Relaxed surfaces of SbGe3Co2O12 (Cmm2)

Miller indices refer to the conventional cell with roughly a = 6.2 Å, b = 6.3 Å, c = 8.8 Å. A slab's termination, or an adsorbate's site, needn't be the most stable one. Unless it was free, the lattice is the bulk crystal's, which may come from another functional.

A (010) slab (12 Co, 18 Ge, 72 O and 6 Sb atoms, net moment 6 μB), relaxed in r2SCAN+U:
108
Lattice="6.2254 0 0 0 17.5837 0 0 0 23.0439" pbc="T T F"
O 3.107 1.557 7.148
O 3.11 4.384 7.126
O 3.104 7.219 7.148
O 3.094 13.194 7.075
O 3.105 16.019 7.114
O 3.104 10.358 7.158
O 5.092 0 8.233
O 1.128 8.792 8.204
O 5.079 8.792 8.208
O 1.175 11.799 8.188
O 5.034 11.799 8.183
O 1.18 14.57 8.224
O 5.038 14.57 8.213
O 1.131 0.001 8.259
O 1.171 2.989 8.252
Ge 3.109 2.967 8.288
O 5.045 2.989 8.255
O 1.165 5.798 8.251
Ge 3.103 5.796 8.281
O 5.044 5.8 8.255
Sb 3.105 8.781 8.269
Co 6.217 10.29 8.274
Ge 3.104 11.739 8.333
Ge 3.112 14.674 8.334
Sb 3.111 17.572 8.269
Co 6.222 1.503 8.38
Co 6.217 7.277 8.387
Co 6.224 16.087 8.384
Ge 6.219 4.391 8.526
Ge 6.218 13.191 8.528
O 3.11 1.522 9.647
O 3.106 4.399 9.596
O 3.104 7.275 9.65
O 3.109 13.18 9.552
O 3.113 16.055 9.611
O 3.105 10.316 9.653
O 6.222 1.545 10.284
O 6.222 4.406 10.339
O 6.223 7.274 10.288
O 6.221 10.332 10.291
O 6.219 13.155 10.33
O 6.22 16.036 10.283
O 1.944 0.015 11.526
O 4.272 0.015 11.515
Sb 6.221 0.003 11.521
Co 3.108 1.5 11.517
Ge 6.221 2.937 11.52
O 1.897 2.958 11.521
O 4.32 2.958 11.52
Ge 3.109 4.392 11.514
O 1.901 5.85 11.524
O 4.316 5.849 11.519
Ge 6.221 5.863 11.52
Co 3.108 7.294 11.519
O 1.959 8.797 11.526
O 4.257 8.797 11.523
Sb 6.221 8.817 11.526
Co 3.108 10.305 11.522
O 1.913 11.747 11.526
O 4.303 11.748 11.526
Ge 6.22 11.708 11.526
Ge 3.108 13.21 11.521
O 1.879 14.598 11.521
O 4.337 14.598 11.525
Ge 6.221 14.626 11.524
Co 3.108 16.079 11.522
O 6.221 4.405 12.702
O 6.222 13.158 12.719
O 6.219 1.546 12.761
O 6.219 7.27 12.762
O 6.22 10.333 12.772
O 6.222 16.037 12.763
O 3.107 1.522 13.394
O 3.112 4.398 13.445
O 3.115 7.272 13.392
O 3.112 10.315 13.393
O 3.103 16.057 13.435
O 3.107 13.183 13.495
Ge 6.223 4.39 14.513
Ge 6.223 13.195 14.523
Co 6.22 1.503 14.664
Ge 3.107 2.959 14.737
Ge 3.114 5.801 14.746
Co 0 7.275 14.661
Ge 3.112 11.742 14.711
Ge 3.104 14.676 14.712
Co 6.217 16.09 14.662
O 1.124 0.002 14.813
O 5.085 0.004 14.786
O 1.173 2.991 14.789
O 5.044 2.992 14.793
O 1.176 5.793 14.789
O 5.05 5.792 14.797
O 1.136 8.781 14.839
Sb 3.112 8.779 14.772
Co 0 10.291 14.756
O 1.177 14.575 14.835
O 5.036 14.575 14.825
Sb 3.106 17.573 14.775
O 5.091 8.783 14.851
O 1.181 11.808 14.866
O 5.041 11.808 14.862
O 3.109 1.561 15.892
O 3.106 4.382 15.913
O 3.113 7.215 15.892
O 3.11 10.357 15.884
O 3.111 16.022 15.933
O 3.122 13.196 15.972

A (010) slab (12 Co, 18 Ge, 72 O and 6 Sb atoms), relaxed in r2SCAN+U:
108
Lattice="6.2254 0 0 0 17.5837 0 0 0 23.0439" pbc="T T F"
O 3.107 1.547 7.137
O 3.106 4.371 7.106
O 3.11 7.201 7.126
O 3.113 13.201 7.095
O 3.11 16.019 7.117
O 3.112 10.355 7.165
O 5.083 0 8.214
O 1.166 2.983 8.223
Ge 3.106 2.971 8.25
O 5.044 2.985 8.226
O 1.168 5.787 8.25
Ge 3.107 5.772 8.236
O 1.139 8.753 8.23
O 1.191 11.842 8.164
O 5.028 11.842 8.174
O 1.174 14.596 8.218
O 5.036 14.595 8.227
O 1.129 17.582 8.21
Co 6.218 1.499 8.296
O 5.048 5.788 8.25
Sb 3.107 8.76 8.253
O 5.073 8.752 8.253
Ge 3.109 11.757 8.325
Ge 3.105 14.672 8.34
Sb 3.105 17.573 8.27
Co 6.22 7.255 8.382
Co 6.22 10.298 8.406
Co 6.217 16.092 8.377
Ge 6.22 4.383 8.511
Ge 6.221 13.216 8.513
O 3.103 1.521 9.647
O 3.106 4.385 9.584
O 3.103 7.253 9.644
O 3.104 10.317 9.644
O 3.104 13.193 9.57
O 3.103 16.067 9.62
O 6.222 1.549 10.318
O 6.222 4.398 10.333
O 0 7.26 10.293
O 6.223 10.332 10.273
O 6.223 13.164 10.325
O 6.22 16.047 10.281
O 4.27 0.02 11.541
Sb 6.219 0.006 11.517
Co 3.106 1.499 11.52
Ge 6.22 2.937 11.508
O 1.897 2.96 11.546
O 4.318 2.959 11.541
Ge 3.109 4.387 11.482
O 1.903 5.841 11.526
O 4.316 5.841 11.518
Ge 6.222 5.85 11.516
Co 3.109 7.287 11.487
O 1.955 8.795 11.501
O 4.262 8.794 11.496
Sb 6.222 8.792 11.534
Co 3.108 10.305 11.509
O 1.907 11.744 11.513
O 4.31 11.745 11.507
Ge 6.221 11.734 11.534
Ge 3.108 13.216 11.522
O 1.875 14.606 11.528
O 4.339 14.606 11.528
Ge 6.22 14.64 11.525
Co 3.106 16.082 11.542
O 1.941 0.02 11.554
O 6.22 4.403 12.71
O 6.22 10.328 12.739
O 6.221 13.165 12.72
O 6.216 1.556 12.789
O 6.22 7.255 12.77
O 6.22 16.049 12.769
O 3.107 1.515 13.41
O 3.117 7.286 13.371
O 3.115 10.316 13.385
O 3.113 4.41 13.465
O 3.109 13.175 13.475
O 3.102 16.042 13.462
Ge 6.223 4.412 14.524
Ge 6.224 13.183 14.529
Co 6.218 1.495 14.643
Ge 3.108 2.942 14.7
Ge 3.116 5.856 14.677
Co 0.002 7.294 14.67
Co 0.002 10.294 14.738
Ge 3.115 11.76 14.731
Co 6.217 16.055 14.681
O 1.185 5.808 14.805
O 5.044 5.808 14.815
O 1.139 8.788 14.818
Sb 3.114 8.802 14.762
O 5.093 8.789 14.835
O 1.177 11.789 14.838
O 5.049 11.788 14.837
O 1.174 14.563 14.829
Ge 3.104 14.643 14.752
O 5.04 14.564 14.821
Sb 3.105 17.537 14.819
O 5.074 17.536 14.833
O 1.2 3.064 14.856
O 5.017 3.067 14.862
O 1.133 17.536 14.852
O 3.109 1.568 15.89
O 3.113 7.228 15.87
O 3.111 10.359 15.887
O 3.117 13.182 15.945
O 3.101 4.42 15.96
O 3.111 15.987 15.975

A (010) slab (12 Co, 18 Ge, 72 O and 6 Sb atoms, net moment 10 μB), relaxed in r2SCAN+U:
108
Lattice="6.2254 0 0 0 17.5837 0 0 0 23.0439" pbc="T T F"
O 3.11 4.394 7.111
O 3.109 10.365 7.103
O 3.109 13.201 7.074
O 3.109 16.034 7.128
O 3.109 1.574 7.167
O 3.109 7.211 7.164
O 1.136 0.003 8.164
O 5.083 0.002 8.165
O 1.179 2.986 8.211
O 5.04 2.986 8.21
O 1.188 5.733 8.19
O 5.03 5.732 8.189
O 1.145 8.814 8.195
Sb 3.109 8.816 8.245
O 5.072 8.814 8.195
O 1.169 11.794 8.206
Ge 3.109 11.807 8.193
O 5.049 11.794 8.205
O 1.167 14.599 8.216
Ge 3.109 14.581 8.208
O 5.051 14.598 8.217
Co 6.222 1.487 8.274
Ge 3.109 5.835 8.343
Co 6.222 10.319 8.274
Co 6.222 16.072 8.281
Sb 3.109 17.577 8.273
Ge 3.109 2.939 8.356
Co 6.221 7.278 8.42
Ge 6.222 4.366 8.539
Ge 6.222 13.192 8.501
O 3.109 4.383 9.591
O 3.109 7.268 9.649
O 3.11 10.325 9.626
O 3.109 13.198 9.563
O 3.109 16.07 9.642
O 3.109 1.513 9.669
O 6.22 1.547 10.283
O 6.221 4.392 10.347
O 6.221 7.253 10.275
O 6.22 10.316 10.295
O 6.222 13.185 10.322
O 6.221 16.062 10.311
Sb 6.221 0.023 11.505
Ge 6.221 2.913 11.541
O 1.905 2.955 11.538
O 4.311 2.954 11.539
O 1.9 5.836 11.518
O 4.317 5.836 11.519
Co 3.108 7.29 11.536
O 1.96 8.789 11.5
O 4.256 8.789 11.503
Sb 6.221 8.811 11.541
Co 3.108 10.297 11.479
O 1.904 11.747 11.507
O 4.313 11.748 11.509
Ge 6.221 11.709 11.508
Ge 3.108 13.188 11.464
O 1.9 14.633 11.524
O 4.317 14.631 11.525
Ge 6.22 14.648 11.491
Co 3.108 16.084 11.508
O 1.96 17.582 11.541
O 4.255 17.58 11.543
Co 3.108 1.505 11.562
Ge 3.108 4.393 11.585
Ge 6.22 5.852 11.555
O 6.221 4.389 12.723
O 6.221 7.266 12.731
O 6.222 13.188 12.7
O 6.221 1.523 12.755
O 6.222 10.337 12.769
O 6.221 16.05 12.768
O 3.108 1.531 13.419
O 3.108 7.274 13.398
O 3.107 10.307 13.371
O 3.107 13.18 13.447
O 3.108 16.063 13.396
O 3.108 4.403 13.486
Ge 6.22 4.397 14.544
Ge 6.22 13.165 14.512
Co 6.22 16.076 14.624
Co 6.22 10.284 14.747
Ge 3.107 11.736 14.684
Ge 3.107 14.628 14.702
Sb 3.107 0.026 14.798
Co 6.22 1.524 14.774
O 1.166 2.997 14.837
O 5.049 2.997 14.838
O 1.166 5.803 14.826
Ge 3.107 5.783 14.842
O 5.049 5.803 14.826
Co 6.22 7.276 14.767
Sb 3.107 8.782 14.764
O 1.177 11.791 14.839
O 5.038 11.791 14.836
O 1.141 0.025 14.86
O 5.074 0.025 14.861
Ge 3.107 3.016 14.857
O 1.133 8.782 14.87
O 5.082 8.782 14.872
O 1.186 14.534 14.854
O 5.029 14.534 14.854
O 3.107 1.571 15.944
O 3.107 7.242 15.915
O 3.107 10.364 15.869
O 3.109 13.185 15.924
O 3.107 16.007 15.88
O 3.108 4.407 15.976

A (010) slab (12 Co, 18 Ge, 72 O and 6 Sb atoms), relaxed in r2SCAN+U:
108
Lattice="6.2254 0 0 0 17.5837 0 0 0 23.0439" pbc="T T F"
O 3.098 4.393 5.83
O 3.107 13.184 5.831
O 3.108 1.566 5.902
O 3.105 7.216 5.851
O 3.111 10.356 5.903
O 3.109 16.008 5.851
O 1.177 3.018 6.932
O 5.033 3.019 6.93
O 1.125 8.784 6.927
O 5.088 8.778 6.939
O 1.18 11.809 6.93
O 5.036 11.809 6.933
O 1.126 17.574 6.93
O 5.089 17.572 6.932
Co 6.219 1.501 7.047
O 1.181 5.782 6.972
O 5.039 5.781 6.962
Sb 3.108 8.769 7.003
Co 6.22 10.292 7.048
O 1.182 14.572 6.967
O 5.04 14.574 6.969
Sb 3.108 17.562 7.002
Ge 3.106 2.938 7.089
Ge 3.11 5.869 7.083
Co 6.223 7.284 7.126
Ge 3.107 11.728 7.091
Ge 3.11 14.662 7.083
Co 6.224 16.076 7.125
Ge 6.219 4.398 7.278
Ge 6.222 13.189 7.278
O 3.108 4.392 8.302
O 3.105 13.184 8.303
O 3.108 1.517 8.392
O 3.108 7.273 8.351
O 3.108 10.308 8.393
O 3.108 16.065 8.351
O 6.222 1.55 9.023
O 6.222 7.261 9.029
O 6.221 10.342 9.024
O 6.224 16.053 9.028
O 6.221 4.376 9.078
O 6.223 13.168 9.079
O 1.947 0.021 10.271
O 4.27 0.02 10.271
Sb 6.221 0.024 10.271
Co 3.109 1.505 10.27
Ge 6.222 2.918 10.271
O 1.91 2.96 10.272
O 4.306 2.959 10.27
Ge 3.108 4.415 10.272
O 1.881 5.815 10.273
O 4.335 5.815 10.27
Ge 6.221 5.845 10.271
Co 3.108 7.295 10.272
O 1.947 8.812 10.268
O 4.27 8.812 10.277
Sb 6.221 8.816 10.272
Co 3.108 10.297 10.273
Ge 6.222 11.71 10.272
O 1.91 11.752 10.274
O 4.306 11.751 10.271
Ge 3.109 13.207 10.27
O 1.882 14.607 10.273
O 4.335 14.607 10.27
Ge 6.221 14.637 10.272
Co 3.108 16.087 10.271
O 6.22 1.55 11.519
O 6.221 4.376 11.465
O 6.219 7.261 11.515
O 6.221 10.342 11.52
O 6.22 13.168 11.465
O 6.219 16.053 11.515
O 3.109 1.517 12.151
O 3.109 4.391 12.24
O 3.108 7.273 12.193
O 3.109 10.309 12.151
O 3.112 13.185 12.241
O 3.109 16.065 12.192
Ge 6.223 4.397 13.265
Ge 6.22 13.191 13.266
Co 6.218 7.284 13.418
Co 6.218 16.077 13.418
Co 6.223 1.501 13.495
Ge 3.11 2.936 13.453
Ge 3.105 5.869 13.46
Sb 3.108 8.77 13.542
Co 6.222 10.293 13.496
Ge 3.11 11.73 13.454
Ge 3.106 14.662 13.459
Sb 3.108 17.562 13.542
O 1.184 3.018 13.613
O 5.039 3.017 13.611
O 1.178 5.781 13.58
O 5.035 5.781 13.571
O 1.128 8.778 13.605
O 5.092 8.784 13.618
O 1.18 11.81 13.61
O 5.036 11.81 13.614
O 1.177 14.575 13.574
O 5.035 14.572 13.577
O 1.127 17.572 13.609
O 5.09 17.574 13.614
O 3.108 1.565 14.641
O 3.106 10.358 14.641
O 3.119 4.392 14.713
O 3.111 7.216 14.692
O 3.109 13.185 14.714
O 3.107 16.008 14.692

A (010) slab with H added as an adsorbate (12 Co, 18 Ge, 1 H, 72 O and 6 Sb atoms, net moment 3 μB), relaxed in r2SCAN+U with the first 36 atoms held:
109
Lattice="6.2254 0 0 0 17.5837 0 0 0 23.0439" pbc="T T F"
O 3.098 4.393 5.83
O 3.107 13.184 5.831
O 3.108 1.566 5.902
O 3.105 7.216 5.851
O 3.111 10.356 5.903
O 3.109 16.008 5.851
O 1.177 3.018 6.932
O 5.033 3.019 6.93
O 1.125 8.784 6.927
O 5.088 8.778 6.939
O 1.18 11.809 6.93
O 5.036 11.809 6.933
O 1.126 17.574 6.93
O 5.089 17.572 6.932
Co 6.219 1.501 7.047
O 1.181 5.782 6.972
O 5.039 5.781 6.962
Sb 3.108 8.769 7.003
Co 6.22 10.292 7.048
O 1.182 14.572 6.967
O 5.04 14.574 6.969
Sb 3.108 17.562 7.002
Ge 3.106 2.938 7.089
Ge 3.11 5.869 7.083
Co 6.223 7.284 7.126
Ge 3.107 11.728 7.091
Ge 3.11 14.662 7.083
Co 6.224 16.076 7.125
Ge 6.219 4.398 7.278
Ge 6.222 13.189 7.278
O 3.108 4.392 8.302
O 3.105 13.184 8.303
O 3.108 1.517 8.392
O 3.108 7.273 8.351
O 3.108 10.308 8.393
O 3.108 16.065 8.351
O 6.221 1.537 9.039
O 6.222 7.27 9.03
O 6.223 10.348 9.024
O 6.224 16.02 9.022
O 6.22 4.409 9.073
O 6.222 13.177 9.083
Sb 6.221 0 10.276
Co 3.108 1.528 10.307
Ge 6.219 2.95 10.285
O 1.865 3.035 10.311
O 4.348 3.036 10.308
Ge 3.107 4.423 10.29
O 1.888 5.837 10.296
O 4.327 5.837 10.29
Ge 6.22 5.852 10.282
Co 3.109 7.3 10.282
O 1.948 8.821 10.272
O 4.27 8.822 10.276
Sb 6.221 8.817 10.272
Co 3.109 10.29 10.273
O 1.905 11.749 10.269
O 4.312 11.749 10.266
Ge 6.221 11.708 10.271
Ge 3.109 13.174 10.267
O 1.9 14.604 10.269
O 4.318 14.603 10.266
Ge 6.222 14.639 10.274
Co 3.109 16.056 10.288
O 1.938 17.504 10.297
O 4.279 17.502 10.288
O 6.216 1.529 11.514
O 6.213 4.416 11.494
O 6.216 7.279 11.519
O 6.219 10.349 11.519
O 6.221 13.175 11.46
O 6.22 16.015 11.528
O 3.12 7.277 12.213
O 3.111 10.308 12.153
O 3.111 13.178 12.227
O 3.114 16.062 12.166
O 3.12 1.525 12.268
O 3.112 4.394 12.325
Ge 0.009 4.407 13.282
Ge 6.221 13.188 13.265
Co 6.224 7.283 13.422
Ge 3.114 14.645 13.448
Co 0.002 16.079 13.425
Co 0.001 1.51 13.493
Ge 3.109 2.936 13.54
Ge 3.108 5.867 13.492
Co 6.223 10.288 13.496
Ge 3.107 11.721 13.453
Sb 3.114 0.028 13.599
O 1.178 3.004 13.612
O 1.181 5.805 13.584
O 5.05 5.796 13.626
O 1.134 8.785 13.611
Sb 3.112 8.767 13.552
O 5.093 8.789 13.633
O 1.18 11.81 13.605
O 5.034 11.812 13.609
O 1.186 14.569 13.567
O 5.039 14.57 13.579
O 1.135 17.573 13.618
O 5.092 17.568 13.622
O 5.055 3.013 13.661
O 3.106 10.361 14.647
O 3.115 7.222 14.721
O 3.102 13.183 14.702
O 3.109 15.999 14.66
O 3.114 1.574 14.768
O 3.05 4.411 14.788
H 3.753 4.422 15.447

A (010) slab with H added as an adsorbate (12 Co, 18 Ge, 1 H, 72 O and 6 Sb atoms, net moment 3 μB), relaxed in r2SCAN+U with the first 36 atoms held:
109
Lattice="6.2254 0 0 0 17.5837 0 0 0 23.0439" pbc="T T F"
O 3.098 4.393 5.83
O 3.107 13.184 5.831
O 3.108 1.566 5.902
O 3.105 7.216 5.851
O 3.111 10.356 5.903
O 3.109 16.008 5.851
O 1.177 3.018 6.932
O 5.033 3.019 6.93
O 1.125 8.784 6.927
O 5.088 8.778 6.939
O 1.18 11.809 6.93
O 5.036 11.809 6.933
O 1.126 17.574 6.93
O 5.089 17.572 6.932
Co 6.219 1.501 7.047
O 1.181 5.782 6.972
O 5.039 5.781 6.962
Sb 3.108 8.769 7.003
Co 6.22 10.292 7.048
O 1.182 14.572 6.967
O 5.04 14.574 6.969
Sb 3.108 17.562 7.002
Ge 3.106 2.938 7.089
Ge 3.11 5.869 7.083
Co 6.223 7.284 7.126
Ge 3.107 11.728 7.091
Ge 3.11 14.662 7.083
Co 6.224 16.076 7.125
Ge 6.219 4.398 7.278
Ge 6.222 13.189 7.278
O 3.108 4.392 8.302
O 3.105 13.184 8.303
O 3.108 1.517 8.392
O 3.108 7.273 8.351
O 3.108 10.308 8.393
O 3.108 16.065 8.351
O 0 1.549 9.022
O 6.2 7.243 9.021
O 6.22 10.344 9.04
O 0.01 16.056 9.029
O 6.217 4.375 9.08
O 0.02 13.191 9.077
Sb 0.002 0.024 10.271
O 1.955 0.024 10.289
O 4.278 0.023 10.273
Co 3.112 1.503 10.287
Ge 6.222 2.917 10.276
O 1.904 2.954 10.265
O 4.31 2.951 10.258
Ge 3.103 4.396 10.278
O 1.871 5.808 10.283
O 4.321 5.807 10.274
Ge 6.205 5.837 10.272
Co 3.091 7.267 10.287
O 1.908 8.733 10.326
O 4.264 8.761 10.338
Sb 6.215 8.802 10.271
Co 3.101 10.304 10.28
Ge 6.213 11.735 10.287
O 1.896 11.797 10.296
O 4.356 11.826 10.291
Ge 3.135 13.222 10.28
Ge 0.016 14.646 10.279
O 1.903 14.62 10.285
O 4.351 14.627 10.28
Co 3.121 16.094 10.278
O 6.224 1.548 11.515
O 6.209 4.38 11.477
O 6.186 7.242 11.52
O 6.215 10.338 11.532
O 0.022 13.196 11.494
O 0.011 16.059 11.524
O 3.118 1.531 12.173
O 3.119 4.367 12.203
O 3.115 10.35 12.22
O 3.122 16.067 12.201
O 3.109 7.243 12.317
O 3.119 13.191 12.283
Ge 6.223 4.393 13.284
Ge 0.005 13.208 13.285
Co 6.223 7.275 13.393
Co 0.009 16.092 13.429
Co 0.004 1.51 13.483
Ge 3.1 5.746 13.457
Sb 3.108 8.83 13.514
Co 6.223 10.301 13.504
Ge 3.113 11.756 13.516
Ge 3.122 14.679 13.476
Sb 3.119 17.582 13.537
O 1.176 3.006 13.602
Ge 3.115 2.974 13.554
O 5.055 3.004 13.612
O 1.175 5.81 13.562
O 5.045 5.815 13.61
O 1.146 8.771 13.621
O 1.179 11.809 13.643
O 5.047 11.813 13.647
O 1.194 14.584 13.603
O 5.047 14.582 13.609
O 1.14 17.58 13.618
O 5.097 17.575 13.611
O 5.077 8.768 13.681
O 3.117 1.558 14.678
O 3.11 4.415 14.679
O 3.109 10.353 14.706
O 3.119 16.027 14.7
O 3.043 7.231 14.819
O 3.103 13.205 14.76
H 3.722 7.17 15.501

A (010) slab with H added as an adsorbate (12 Co, 18 Ge, 1 H, 72 O and 6 Sb atoms, net moment 1 μB), relaxed in r2SCAN+U with the first 36 atoms held:
109
Lattice="6.2254 0 0 0 17.5837 0 0 0 23.0439" pbc="T T F"
O 3.098 4.393 5.83
O 3.107 13.184 5.831
O 3.108 1.566 5.902
O 3.105 7.216 5.851
O 3.111 10.356 5.903
O 3.109 16.008 5.851
O 1.177 3.018 6.932
O 5.033 3.019 6.93
O 1.125 8.784 6.927
O 5.088 8.778 6.939
O 1.18 11.809 6.93
O 5.036 11.809 6.933
O 1.126 17.574 6.93
O 5.089 17.572 6.932
Co 6.219 1.501 7.047
O 1.181 5.782 6.972
O 5.039 5.781 6.962
Sb 3.108 8.769 7.003
Co 6.22 10.292 7.048
O 1.182 14.572 6.967
O 5.04 14.574 6.969
Sb 3.108 17.562 7.002
Ge 3.106 2.938 7.089
Ge 3.11 5.869 7.083
Co 6.223 7.284 7.126
Ge 3.107 11.728 7.091
Ge 3.11 14.662 7.083
Co 6.224 16.076 7.125
Ge 6.219 4.398 7.278
Ge 6.222 13.189 7.278
O 3.108 4.392 8.302
O 3.105 13.184 8.303
O 3.108 1.517 8.392
O 3.108 7.273 8.351
O 3.108 10.308 8.393
O 3.108 16.065 8.351
O 0.001 1.547 9.021
O 6.222 7.273 9.022
O 0 10.349 9.026
O 0.012 16.025 9.018
O 6.215 4.407 9.071
O 0.003 13.16 9.08
Sb 0.003 0.007 10.265
Co 3.115 1.504 10.312
Ge 0 2.939 10.275
O 1.87 3.019 10.269
O 4.34 3.008 10.262
Ge 3.103 4.416 10.283
O 1.883 5.842 10.28
O 4.326 5.84 10.27
Ge 6.217 5.851 10.272
Co 3.107 7.297 10.277
O 1.95 8.82 10.294
O 4.268 8.82 10.297
Sb 6.223 8.822 10.259
Co 3.112 10.304 10.257
O 1.915 11.749 10.273
Ge 6.224 11.714 10.276
O 4.31 11.75 10.261
Ge 3.115 13.205 10.266
Ge 0.005 14.634 10.272
O 1.89 14.59 10.279
O 4.344 14.591 10.27
Co 3.119 16.066 10.275
O 1.941 17.539 10.294
O 4.299 17.528 10.27
O 6.223 1.544 11.498
O 6.208 4.417 11.485
O 6.211 7.283 11.502
O 6.218 10.341 11.525
O 6.224 13.159 11.473
O 0.006 16.024 11.522
O 3.126 10.342 12.143
O 3.124 1.527 12.178
O 3.125 4.38 12.21
O 3.127 16.048 12.197
O 3.119 7.25 12.294
O 3.123 13.181 12.254
Ge 0.004 4.405 13.285
Ge 0.005 13.2 13.271
Co 0.01 7.283 13.384
Co 0.011 16.087 13.416
Co 0.008 1.516 13.466
Ge 3.107 5.754 13.47
Sb 3.119 8.831 13.475
Co 0.006 10.301 13.5
Ge 3.118 11.757 13.473
Ge 3.125 14.671 13.473
Sb 3.121 17.561 13.537
O 1.179 3.011 13.594
Ge 3.121 3.015 13.589
O 5.062 3.008 13.605
O 1.182 5.831 13.558
O 5.056 5.838 13.609
O 1.159 8.783 13.601
O 1.184 11.805 13.617
O 5.051 11.807 13.632
O 1.195 14.57 13.581
O 5.05 14.57 13.601
O 1.144 17.578 13.591
O 5.097 17.573 13.591
O 5.084 8.778 13.667
O 3.113 10.362 14.646
O 3.119 1.555 14.66
O 3.119 4.44 14.693
O 3.103 13.194 14.73
O 3.116 16.014 14.701
O 3.057 7.253 14.804
H 3.765 7.19 15.455

A (010) slab with H added as an adsorbate (12 Co, 18 Ge, 1 H, 72 O and 6 Sb atoms, net moment 1 μB), relaxed in r2SCAN+U with the first 36 atoms held:
109
Lattice="6.2254 0 0 0 17.5837 0 0 0 23.0439" pbc="T T F"
O 3.098 4.393 5.83
O 3.107 13.184 5.831
O 3.108 1.566 5.902
O 3.105 7.216 5.851
O 3.111 10.356 5.903
O 3.109 16.008 5.851
O 1.177 3.018 6.932
O 5.033 3.019 6.93
O 1.125 8.784 6.927
O 5.088 8.778 6.939
O 1.18 11.809 6.93
O 5.036 11.809 6.933
O 1.126 17.574 6.93
O 5.089 17.572 6.932
Co 6.219 1.501 7.047
O 1.181 5.782 6.972
O 5.039 5.781 6.962
Sb 3.108 8.769 7.003
Co 6.22 10.292 7.048
O 1.182 14.572 6.967
O 5.04 14.574 6.969
Sb 3.108 17.562 7.002
Ge 3.106 2.938 7.089
Ge 3.11 5.869 7.083
Co 6.223 7.284 7.126
Ge 3.107 11.728 7.091
Ge 3.11 14.662 7.083
Co 6.224 16.076 7.125
Ge 6.219 4.398 7.278
Ge 6.222 13.189 7.278
O 3.108 4.392 8.302
O 3.105 13.184 8.303
O 3.108 1.517 8.392
O 3.108 7.273 8.351
O 3.108 10.308 8.393
O 3.108 16.065 8.351
O 6.224 1.556 9.022
O 6.219 7.26 9.004
O -0.001 10.341 9.027
O 0.002 16.052 9.027
O 6.222 4.38 9.079
O 0.001 13.166 9.08
O 1.949 0.022 10.275
O 4.271 0.021 10.27
Sb 6.222 0.025 10.267
Co 3.11 1.507 10.276
Ge 6.221 2.925 10.271
O 1.912 2.965 10.287
O 4.303 2.965 10.279
Ge 3.108 4.418 10.266
O 1.886 5.813 10.281
O 4.33 5.812 10.274
Ge 6.221 5.859 10.269
Co 3.11 7.295 10.277
O 1.951 8.813 10.27
O 4.268 8.815 10.272
Sb 6.223 8.805 10.266
Co 3.111 10.293 10.27
O 1.913 11.749 10.281
O 4.31 11.75 10.273
Ge 6.224 11.705 10.276
Ge 3.112 13.204 10.27
O 1.885 14.606 10.277
O 4.338 14.607 10.269
Ge 6.224 14.636 10.271
Co 3.111 16.086 10.272
O 6.214 1.551 11.509
O 6.212 4.385 11.463
O 6.218 7.263 11.479
O 6.223 10.332 11.524
O 6.222 13.167 11.467
O 6.219 16.054 11.513
O 3.121 1.519 12.16
O 3.123 7.275 12.214
O 3.117 10.301 12.161
O 3.12 13.183 12.244
O 3.117 16.065 12.193
O 3.116 4.401 12.289
Ge 0.01 4.394 13.257
Ge 0.002 13.194 13.265
Co 6.224 16.082 13.415
Co 0.003 1.502 13.481
Ge 3.109 2.939 13.472
Ge 3.11 5.87 13.488
Co 0.004 7.284 13.503
Co 0.006 10.296 13.502
Ge 3.119 11.729 13.453
Ge 3.113 14.665 13.463
Sb 3.115 17.564 13.543
O 1.183 3.003 13.578
O 5.051 3.013 13.63
O 1.183 5.793 13.573
O 5.052 5.783 13.629
Sb 3.118 8.769 13.554
O 1.19 11.812 13.611
O 5.046 11.81 13.618
O 1.183 14.578 13.575
O 5.042 14.575 13.579
O 1.136 17.576 13.598
O 5.096 17.58 13.616
O 1.137 8.781 13.654
O 5.1 8.782 13.673
O 3.112 1.567 14.657
O 3.113 7.216 14.72
O 3.115 10.36 14.65
O 3.118 13.185 14.714
O 3.114 16.011 14.694
O 3.054 4.394 14.754
H 3.776 4.392 15.391
